Relaxed surfaces of Mn3B2O6 (Pnnm)

Miller indices refer to the conventional cell with roughly a = 4.6 Å, b = 5.7 Å, c = 8.7 Å. A slab's termination, or an adsorbate's site, needn't be the most stable one. Unless it was free, the lattice is the bulk crystal's, which may come from another functional.

A (011) slab (8 B, 12 Mn and 24 O atoms), relaxed in r2SCAN:
44
Lattice="4.6485 0 0 0 10.339 0 0 0 22.3332" pbc="T T F"
O 4.027 1.513 7.305
O 1.092 5.12 7.305
O 2.928 6.687 7.321
O 1.23 10.307 7.294
Mn 0.069 3.388 7.531
Mn 2.249 8.578 7.542
B 4.583 0.276 7.581
B 2.384 5.446 7.587
O 3.197 4.57 8.332
O 3.784 9.736 8.327
Mn 2.384 1.185 8.607
Mn 4.581 6.328 8.642
O 0.978 2.732 9.255
O 1.343 7.916 9.273
B 0.225 1.836 10.026
B 2.091 7.009 10.031
O 3.538 2.032 10.251
Mn 2.367 3.988 10.315
O 3.426 7.194 10.269
Mn 4.604 9.154 10.327
O 0.904 0.695 10.411
O 1.407 5.861 10.399
O 3.732 4.464 11.934
O 3.229 9.63 11.922
Mn 2.281 1.17 12.006
Mn 0.042 6.337 12.018
O 1.102 3.132 12.065
O 1.214 8.293 12.082
B 4.415 3.316 12.302
B 2.55 8.489 12.307
O 3.668 2.409 13.06
O 3.303 7.593 13.078
Mn 2.257 3.997 13.69
Mn 0.06 9.14 13.726
O 1.46 0.589 14.005
O 0.872 5.756 14.001
B 0.059 4.879 14.746
Mn 4.574 1.747 14.79
Mn 2.393 6.937 14.802
B 2.26 10.049 14.752
O 3.555 0.018 15.039
O 0.603 3.638 15.012
O 3.415 5.205 15.029
O 1.703 8.812 15.028

A (011) slab with OH added as an adsorbate (16 B, 1 H, 24 Mn and 49 O atoms, net moment 1 μB), relaxed in r2SCAN with the first 44 atoms held:
90
Lattice="9.297 0 0 0 10.339 0 0 0 22.3332" pbc="T T F"
O 1.23 10.307 6.044
O 5.879 10.307 6.044
O 4.027 1.513 6.055
O 8.676 1.513 6.055
O 1.092 5.12 6.055
O 5.74 5.12 6.055
O 2.928 6.687 6.071
O 7.576 6.687 6.071
B 4.583 0.276 6.331
B 9.232 0.276 6.331
Mn 0.069 3.388 6.281
Mn 4.718 3.388 6.281
B 2.384 5.446 6.337
B 7.033 5.446 6.337
Mn 2.249 8.578 6.292
Mn 6.898 8.578 6.292
O 3.197 4.57 7.082
O 7.845 4.57 7.082
O 3.784 9.736 7.077
O 8.432 9.736 7.077
Mn 2.384 1.185 7.357
Mn 7.032 1.185 7.357
Mn 4.581 6.328 7.392
Mn 9.23 6.328 7.392
O 0.978 2.732 8.005
O 5.627 2.732 8.005
O 1.343 7.916 8.023
O 5.992 7.916 8.023
B 0.225 1.836 8.776
B 4.874 1.836 8.776
B 2.091 7.009 8.781
B 6.739 7.009 8.781
O 3.538 2.032 9.001
O 8.186 2.032 9.001
O 3.426 7.194 9.019
O 8.074 7.194 9.019
Mn 2.367 3.988 9.065
Mn 7.015 3.988 9.065
O 1.407 5.861 9.149
O 6.056 5.861 9.149
Mn 4.604 9.154 9.077
Mn 9.253 9.154 9.077
O 0.904 0.695 9.161
O 5.552 0.695 9.161
O 8.417 4.432 10.631
Mn 2.276 1.212 10.743
Mn 6.93 1.202 10.744
O 3.763 4.455 10.695
Mn 0.007 6.298 10.737
O 7.856 9.633 10.672
O 3.215 9.67 10.701
O 1.132 3.112 10.778
Mn 4.716 6.324 10.801
O 1.212 8.314 10.823
O 5.84 8.295 10.835
O 5.79 3.129 10.874
B 9.084 3.295 11.02
B 7.178 8.486 11.046
B 4.456 3.31 11.073
B 2.546 8.515 11.062
O 3.681 2.394 11.798
O 8.359 2.367 11.774
O 3.298 7.617 11.829
O 7.939 7.581 11.797
Mn 2.29 4.022 12.384
Mn 0.034 9.135 12.4
Mn 4.69 9.157 12.487
O 0.89 5.736 12.695
O 6.076 0.608 12.773
Mn 6.917 3.753 12.772
O 5.508 5.735 12.807
O 1.386 0.774 12.938
B 0.079 4.855 13.427
B 4.638 4.911 13.529
Mn 7.042 6.904 13.515
Mn 2.333 6.987 13.529
B 6.906 10.068 13.464
Mn 4.493 1.751 13.561
Mn 9.118 1.772 13.614
O 0.64 3.582 13.617
B 2.18 10.126 13.554
O 8.23 0.042 13.706
O 1.623 8.874 13.732
O 3.502 0.02 13.792
O 5.09 3.643 13.833
O 8.116 5.211 13.763
O 3.351 5.282 13.78
O 6.395 8.825 13.756
O 7.698 2.558 14.51
H 7.122 1.912 14.93

A (011) slab with OH added as an adsorbate (16 B, 1 H, 24 Mn and 49 O atoms, net moment 1 μB), relaxed in r2SCAN with the first 44 atoms held:
90
Lattice="9.297 0 0 0 10.339 0 0 0 22.3332" pbc="T T F"
O 1.23 10.307 6.044
O 5.879 10.307 6.044
O 4.027 1.513 6.055
O 8.676 1.513 6.055
O 1.092 5.12 6.055
O 5.74 5.12 6.055
O 2.928 6.687 6.071
O 7.576 6.687 6.071
B 4.583 0.276 6.331
B 9.232 0.276 6.331
Mn 0.069 3.388 6.281
Mn 4.718 3.388 6.281
B 2.384 5.446 6.337
B 7.033 5.446 6.337
Mn 2.249 8.578 6.292
Mn 6.898 8.578 6.292
O 3.197 4.57 7.082
O 7.845 4.57 7.082
O 3.784 9.736 7.077
O 8.432 9.736 7.077
Mn 2.384 1.185 7.357
Mn 7.032 1.185 7.357
Mn 4.581 6.328 7.392
Mn 9.23 6.328 7.392
O 0.978 2.732 8.005
O 5.627 2.732 8.005
O 1.343 7.916 8.023
O 5.992 7.916 8.023
B 0.225 1.836 8.776
B 4.874 1.836 8.776
B 2.091 7.009 8.781
B 6.739 7.009 8.781
O 3.538 2.032 9.001
O 8.186 2.032 9.001
O 3.426 7.194 9.019
O 8.074 7.194 9.019
Mn 2.367 3.988 9.065
Mn 7.015 3.988 9.065
O 1.407 5.861 9.149
O 6.056 5.861 9.149
Mn 4.604 9.154 9.077
Mn 9.253 9.154 9.077
O 0.904 0.695 9.161
O 5.552 0.695 9.161
Mn 2.284 1.175 10.735
O 3.746 4.431 10.681
O 8.403 4.456 10.694
Mn 4.657 6.299 10.738
O 3.214 9.615 10.658
O 7.855 9.676 10.693
Mn 6.929 1.221 10.754
O 5.783 3.133 10.787
Mn 0.053 6.333 10.79
O 1.193 8.292 10.834
O 5.858 8.31 10.823
O 1.133 3.132 10.858
B 4.437 3.289 11.03
B 2.531 8.476 11.044
B 9.094 3.313 11.075
B 7.192 8.522 11.06
O 3.723 2.337 11.755
O 8.336 2.4 11.817
O 3.29 7.573 11.804
O 7.943 7.625 11.826
Mn 6.937 3.996 12.423
Mn 4.691 9.135 12.399
Mn 0.041 9.161 12.497
Mn 2.257 3.78 12.649
O 1.436 0.578 12.727
O 5.507 5.73 12.727
O 0.857 5.779 12.781
O 6.038 0.807 12.958
B 4.709 4.85 13.463
B 9.295 4.943 13.504
Mn 2.395 6.913 13.526
Mn 6.97 6.999 13.519
B 2.263 10.063 13.457
Mn 4.444 1.769 13.614
Mn 9.231 1.762 13.58
B 6.842 10.157 13.557
O 3.589 0.028 13.672
O 5.267 3.577 13.667
O 6.291 8.897 13.725
O 8.164 0.052 13.787
O 0.47 3.689 13.803
O 3.445 5.184 13.83
O 8.002 5.299 13.761
O 1.745 8.826 13.772
O 2.93 2.471 14.433
H 3.133 3.258 14.955

A (011) slab (16 B, 24 Mn and 48 O atoms), relaxed in r2SCAN with the first 44 atoms held:
88
Lattice="9.297 0 0 0 10.339 0 0 0 22.3332" pbc="T T F"
O 1.23 10.307 6.044
O 5.879 10.307 6.044
O 4.027 1.513 6.055
O 8.676 1.513 6.055
O 1.092 5.12 6.055
O 5.74 5.12 6.055
O 2.928 6.687 6.071
O 7.576 6.687 6.071
B 4.583 0.276 6.331
B 9.232 0.276 6.331
Mn 0.069 3.388 6.281
Mn 4.718 3.388 6.281
B 2.384 5.446 6.337
B 7.033 5.446 6.337
Mn 2.249 8.578 6.292
Mn 6.898 8.578 6.292
O 3.197 4.57 7.082
O 7.845 4.57 7.082
O 3.784 9.736 7.077
O 8.432 9.736 7.077
Mn 2.384 1.185 7.357
Mn 7.032 1.185 7.357
Mn 4.581 6.328 7.392
Mn 9.23 6.328 7.392
O 0.978 2.732 8.005
O 5.627 2.732 8.005
O 1.343 7.916 8.023
O 5.992 7.916 8.023
B 0.225 1.836 8.776
B 4.874 1.836 8.776
B 2.091 7.009 8.781
B 6.739 7.009 8.781
O 3.538 2.032 9.001
O 8.186 2.032 9.001
O 3.426 7.194 9.019
O 8.074 7.194 9.019
Mn 2.367 3.988 9.065
Mn 7.015 3.988 9.065
O 1.407 5.861 9.149
O 6.056 5.861 9.149
Mn 4.604 9.154 9.077
Mn 9.253 9.154 9.077
O 0.904 0.695 9.161
O 5.552 0.695 9.161
O 3.732 4.465 10.683
O 8.382 4.465 10.682
O 3.229 9.632 10.672
O 7.877 9.632 10.672
Mn 2.279 1.172 10.757
Mn 6.929 1.172 10.756
O 1.103 3.131 10.814
O 5.751 3.133 10.815
Mn 0.042 6.339 10.766
Mn 4.69 6.339 10.767
O 1.214 8.295 10.834
O 5.862 8.294 10.833
B 4.416 3.318 11.052
B 9.065 3.317 11.051
B 2.55 8.491 11.058
B 7.199 8.49 11.057
O 3.668 2.412 11.81
O 8.316 2.412 11.81
O 3.303 7.595 11.829
O 7.951 7.594 11.828
Mn 2.257 4.001 12.438
Mn 6.905 4 12.44
Mn 0.06 9.142 12.477
Mn 4.709 9.146 12.475
O 0.872 5.757 12.748
O 1.458 0.589 12.755
O 6.107 0.59 12.755
O 5.521 5.756 12.751
Mn 4.573 1.75 13.54
Mn 9.223 1.751 13.54
B 0.059 4.882 13.495
B 4.708 4.881 13.497
B 2.258 10.051 13.503
B 6.908 10.051 13.502
Mn 2.393 6.937 13.551
Mn 7.041 6.938 13.551
O 3.554 0.022 13.789
O 8.203 0.023 13.788
O 0.603 3.641 13.763
O 5.253 3.64 13.765
O 3.415 5.206 13.778
O 8.064 5.208 13.778
O 1.703 8.814 13.78
O 6.352 8.815 13.779

A (011) slab (16 B, 24 Mn and 48 O atoms), relaxed in HSE06+D4 with the first 44 atoms held:
88
Lattice="9.297 0 0 0 10.339 0 0 0 22.3332" pbc="T T F"
O 1.23 10.307 6.044
O 5.879 10.307 6.044
O 4.027 1.513 6.055
O 8.676 1.513 6.055
O 1.092 5.12 6.055
O 5.74 5.12 6.055
O 2.928 6.687 6.071
O 7.576 6.687 6.071
B 4.583 0.276 6.331
B 9.232 0.276 6.331
Mn 0.069 3.388 6.281
Mn 4.718 3.388 6.281
B 2.384 5.446 6.337
B 7.033 5.446 6.337
Mn 2.249 8.578 6.292
Mn 6.898 8.578 6.292
O 3.197 4.57 7.082
O 7.845 4.57 7.082
O 3.784 9.736 7.077
O 8.432 9.736 7.077
Mn 2.384 1.185 7.357
Mn 7.032 1.185 7.357
Mn 4.581 6.328 7.392
Mn 9.23 6.328 7.392
O 0.978 2.732 8.005
O 5.627 2.732 8.005
O 1.343 7.916 8.023
O 5.992 7.916 8.023
B 0.225 1.836 8.776
B 4.874 1.836 8.776
B 2.091 7.009 8.781
B 6.739 7.009 8.781
O 3.538 2.032 9.001
O 8.186 2.032 9.001
O 3.426 7.194 9.019
O 8.074 7.194 9.019
Mn 2.367 3.988 9.065
Mn 7.015 3.988 9.065
O 1.407 5.861 9.149
O 6.056 5.861 9.149
Mn 4.604 9.154 9.077
Mn 9.253 9.154 9.077
O 0.904 0.695 9.161
O 5.552 0.695 9.161
Mn 2.284 1.166 10.742
Mn 6.933 1.166 10.742
O 3.733 4.458 10.668
O 8.381 4.458 10.668
O 3.228 9.626 10.659
O 7.876 9.626 10.659
O 1.093 3.125 10.795
O 5.741 3.125 10.795
Mn 0.038 6.332 10.753
Mn 4.686 6.332 10.753
O 1.225 8.285 10.813
O 5.873 8.285 10.813
B 4.411 3.313 11.032
B 9.06 3.313 11.032
B 2.555 8.484 11.038
B 7.204 8.484 11.038
O 3.664 2.415 11.79
O 8.312 2.415 11.79
O 3.309 7.597 11.807
O 7.958 7.597 11.807
Mn 2.251 4 12.41
Mn 6.9 4 12.41
Mn 0.068 9.151 12.44
Mn 4.717 9.151 12.44
O 1.465 0.578 12.732
O 6.113 0.578 12.732
O 0.866 5.744 12.728
O 5.515 5.744 12.728
Mn 4.581 1.739 13.502
Mn 9.229 1.739 13.502
B 0.059 4.869 13.47
B 4.708 4.869 13.47
Mn 2.386 6.925 13.513
Mn 7.035 6.925 13.513
B 2.26 10.04 13.477
B 6.909 10.04 13.477
O 0.608 3.636 13.743
O 5.257 3.636 13.743
O 3.55 0.009 13.765
O 8.199 0.009 13.765
O 3.42 5.192 13.755
O 8.069 5.192 13.755
O 1.701 8.811 13.758
O 6.35 8.811 13.758

A (011) slab with OH added as an adsorbate (16 B, 1 H, 24 Mn and 49 O atoms, net moment 1 μB), relaxed in HSE06+D4 with the first 44 atoms held:
90
Lattice="9.297 0 0 0 10.339 0 0 0 22.3332" pbc="T T F"
O 1.23 10.307 6.044
O 5.879 10.307 6.044
O 4.027 1.513 6.055
O 8.676 1.513 6.055
O 1.092 5.12 6.055
O 5.74 5.12 6.055
O 2.928 6.687 6.071
O 7.576 6.687 6.071
B 4.583 0.276 6.331
B 9.232 0.276 6.331
Mn 0.069 3.388 6.281
Mn 4.718 3.388 6.281
B 2.384 5.446 6.337
B 7.033 5.446 6.337
Mn 2.249 8.578 6.292
Mn 6.898 8.578 6.292
O 3.197 4.57 7.082
O 7.845 4.57 7.082
O 3.784 9.736 7.077
O 8.432 9.736 7.077
Mn 2.384 1.185 7.357
Mn 7.032 1.185 7.357
Mn 4.581 6.328 7.392
Mn 9.23 6.328 7.392
O 0.978 2.732 8.005
O 5.627 2.732 8.005
O 1.343 7.916 8.023
O 5.992 7.916 8.023
B 0.225 1.836 8.776
B 4.874 1.836 8.776
B 2.091 7.009 8.781
B 6.739 7.009 8.781
O 3.538 2.032 9.001
O 8.186 2.032 9.001
O 3.426 7.194 9.019
O 8.074 7.194 9.019
Mn 2.367 3.988 9.065
Mn 7.015 3.988 9.065
O 1.407 5.861 9.149
O 6.056 5.861 9.149
Mn 4.604 9.154 9.077
Mn 9.253 9.154 9.077
O 0.904 0.695 9.161
O 5.552 0.695 9.161
O 3.215 9.611 10.644
Mn 2.288 1.17 10.721
Mn 6.936 1.216 10.737
O 3.749 4.423 10.662
O 8.404 4.449 10.678
Mn 4.655 6.291 10.729
O 7.856 9.671 10.681
O 1.125 3.127 10.843
O 5.777 3.126 10.764
Mn 0.051 6.325 10.778
O 1.206 8.284 10.816
O 5.871 8.303 10.804
B 4.437 3.283 11.005
B 2.539 8.47 11.025
B 7.2 8.515 11.041
B 9.09 3.308 11.056
O 3.724 2.342 11.735
O 8.334 2.403 11.799
O 3.3 7.579 11.785
O 7.952 7.628 11.806
Mn 6.931 3.987 12.401
Mn 4.697 9.16 12.354
Mn 0.048 9.176 12.459
Mn 2.249 3.783 12.626
O 1.436 0.569 12.698
O 5.504 5.704 12.709
O 0.853 5.764 12.76
O 6.027 0.802 12.939
B 4.705 4.828 13.441
B 2.263 10.062 13.427
B 9.293 4.932 13.485
Mn 2.387 6.903 13.487
Mn 6.958 6.987 13.477
B 6.835 10.152 13.534
O 3.585 0.037 13.639
Mn 4.438 1.765 13.582
Mn 9.238 1.755 13.55
O 5.257 3.558 13.652
O 8.006 5.289 13.742
O 6.283 8.899 13.701
O 8.152 0.049 13.761
O 0.47 3.684 13.786
O 3.447 5.171 13.807
O 1.749 8.832 13.75
O 2.94 2.458 14.411
H 3.144 3.239 14.934
